Relaxed structures from a DFT study of a free-standing (001) film of 6 cation layers cut from polar orthorhombic (Pca21) Hf0.5Zr0.5O2; polar axis c, Hf and Zr in alternate planes, with 1 HCl taken up on each face per 26 Å² cell, faces named by its polarization as cut

They can include metastable forms, forms that only their symmetry keeps from distorting, and reference structures, such as a clean host or a free molecule. Many lattices were held, and may come from another functional. Learned potentials proposed many of the starting structures, and made any amorphous part.

A film (2 Cl, 2 H, 6 Hf, 24 O and 6 Zr atoms), relaxed in r2SCAN+rVV10:
40
Lattice="5.0381 0 0 -0.0016 5.2489 0 0 0 31" pbc="T T F"
Cl 2.618 3.202 7.009
H 4.878 1.654 7.064
O 5.013 1.833 7.999
O 0.246 4.549 8.155
Zr 4.006 3.406 8.99
Hf 1.015 0.682 9.332
O 2.559 4.663 10.02
O 2.495 1.998 10.075
O -0.001 2.134 10.513
O 5.022 4.779 10.697
Hf 3.578 0.81 11.494
Zr 1.484 3.393 11.458
O 2.96 2.519 12.543
O 2.132 5.131 12.536
O 4.658 0.759 13.244
O 0.456 3.367 13.254
Zr 4.006 2.482 14.316
Hf 1.077 5.096 14.304
O 2.503 1.129 15.194
O 2.564 3.775 15.209
O 0.049 1.236 15.726
O 5.021 3.885 15.717
Zr 1.482 2.534 16.623
Hf 3.589 5.164 16.604
O 2.985 1.648 17.656
O 2.101 4.296 17.67
O 0.45 2.495 18.404
O 4.616 5.096 18.387
Hf 1.07 4.233 19.439
Zr 4.02 1.582 19.456
O 2.566 2.91 20.248
O 2.486 0.262 20.355
O 0.044 0.339 20.882
O 0.022 2.987 20.895
Hf 3.554 4.227 21.592
Zr 1.524 1.714 21.921
O 2.508 3.125 22.799
O 2.908 0.484 22.86
H 3.479 0.906 23.542
Cl 0.186 1.735 23.991

A film (2 Cl, 2 H, 6 Hf, 24 O and 6 Zr atoms), relaxed in r2SCAN+rVV10:
40
Lattice="5.0381 0 0 -0.0016 5.2489 0 0 0 30.9" pbc="T T F"
Cl 2.601 3.174 6.992
H 4.859 1.622 7.05
O 4.995 1.806 7.983
O 0.233 4.524 8.144
Zr 3.988 3.381 8.972
Hf 1.001 0.66 9.319
O 2.546 4.641 10.006
O 2.48 1.976 10.063
O 5.023 2.117 10.497
O 5.01 4.762 10.686
Zr 1.47 3.375 11.446
Hf 3.567 0.792 11.481
O 2.941 2.498 12.533
O 2.126 5.11 12.524
O 4.654 0.754 13.227
O 0.44 3.362 13.242
Zr 3.995 2.475 14.302
Hf 1.068 5.09 14.292
O 2.497 1.117 15.191
O 2.557 3.769 15.193
O 0.039 1.233 15.706
O 5.016 3.885 15.709
Zr 1.476 2.527 16.597
Hf 3.588 5.162 16.607
O 2.959 1.64 17.657
O 2.136 4.247 17.674
O 0.42 2.506 18.365
O 4.645 5.142 18.375
Hf 1.046 4.21 19.418
Zr 3.989 1.628 19.453
O 2.492 0.24 20.214
O 2.504 2.885 20.401
O 5 3.027 20.837
O 0.028 0.362 20.893
Hf 3.519 4.342 21.58
Zr 1.471 1.619 21.926
O 2.756 0.479 22.755
O 2.477 3.196 22.916
H 2.341 3.378 23.849
Cl 0.085 1.823 23.908

A film (2 Cl, 2 H, 6 Hf, 24 O and 6 Zr atoms), relaxed in r2SCAN+rVV10:
40
Lattice="5.0381 0 0 -0.0016 5.2489 0 0 0 31.1" pbc="T T F"
Cl 2.678 3.296 7.024
H 0.927 4.121 7.472
O 5.001 1.904 8.216
O 0.357 4.543 8.154
Zr 4.015 3.312 9.095
Hf 1.006 0.798 9.423
O 2.512 2.037 10.119
O 2.53 4.686 10.133
O 4.972 4.761 10.66
O 0.017 2.112 10.767
Hf 3.558 0.79 11.575
Zr 1.468 3.441 11.56
O 2.943 2.534 12.607
O 2.061 5.18 12.627
O 4.58 0.723 13.349
O 0.434 3.37 13.358
Zr 3.963 2.489 14.393
Hf 1.033 5.107 14.408
O 2.461 1.142 15.288
O 2.527 3.786 15.291
O 0.01 1.247 15.81
O 4.979 3.891 15.814
Zr 1.444 2.545 16.709
Hf 3.552 5.175 16.693
O 2.955 1.665 17.743
O 2.06 4.311 17.753
O 0.423 2.502 18.494
O 4.578 5.104 18.476
Zr 3.987 1.593 19.542
Hf 1.037 4.245 19.527
O 2.535 2.924 20.335
O 2.454 0.275 20.442
O 0.013 0.352 20.969
O 5.03 3 20.982
Hf 3.524 4.24 21.679
Zr 1.495 1.727 22.007
O 2.876 0.495 22.949
O 2.48 3.135 22.886
H 3.448 0.919 23.629
Cl 0.153 1.752 24.076
